Computed properties of Zn2CrS4 (Ama2)

Zn2CrS4 was built from Cu2CrS4 (I-42m; itself a constructed crystal) by replacing Cu by Zn, then rearranging the Cr and Zn atoms into a pattern of space group Ama2.

We optimised the atoms and lattice with plane-wave rev-vdW-DF2 in VASP, keeping the symmetry.

Computing times, on virtual CPUs of a shared AMD EPYC server
Method | k-points | One run
rev-vdW-DF2 (VASP) | 5×5×4 | not given
r2SCAN+rVV10 (VASP) | 5×5×4 | not given
HSE06 (VASP) | 3×3×2 | not given
PBEsol+DMFT (w2dynamics) | 6×6×4 | 15 min on 8 CPUs
One run is the wall time to compute the 14-atom cell from scratch, at fixed geometry with those k-points, plus any analysis of its bands, orbitals and charges, which differs between methods. DMFT's k-points and times are for primitive cells, which can have fewer atoms, and one run covers its bands and all the iterations of its loop.

The formation energy's elemental references include the S8 molecule. The density of states is a broadened average over interpolated bands, and can be 20% or more from the value at the Fermi level itself. The spins were started parallel, and another order may lie lower. In rev-vdW-DF2 another ordering, of space group Fmm2, lies 109 meV/atom lower.

data_Zn2CrS4
_symmetry_space_group_name_H-M 'Ama2'
_symmetry_Int_Tables_number 40
_cell_length_a 7.809
_cell_length_b 7.776
_cell_length_c 9.894
_cell_angle_alpha 90
_cell_angle_beta 90
_cell_angle_gamma 90
loop_
_atom_site_label
_atom_site_fract_x
_atom_site_fract_y
_atom_site_fract_z
S1 0.25 0.0215 0.3601
S2 0.25 0.0054 0.8842
S3 0.5007 0.2324 0.1223
Zn1 0.25 0.2481 0.754
Cr1 0 0 0.2451
Zn2 0 0 0.7621

Method | Formation energy (eV/atom) | Spin moment per atom (μB) | Volume per atom (Å³) | Density of states within 0.4 eV of E_F (states/eV per atom)
rev-vdW-DF2 | −0.481 | 0.29 | 21.46 | 0.36

It has no band gap in rev-vdW-DF2, and the states at the Fermi level are mainly Cr d and S p. Dynamical mean-field theory (PBEsol+DMFT in w2dynamics; U = 4.5 eV and J = 0.7 eV on Cr d; a static U of 3 eV on S p) describes the paramagnet at 600 K. Such results depend on U and J, and some true Mott insulators stay metals. The paramagnet is a bad metal, in which d electrons of Cr scatter too strongly to form quasiparticles, so it has no mass enhancement. It has unscreened d moments of up to 2.0 μB.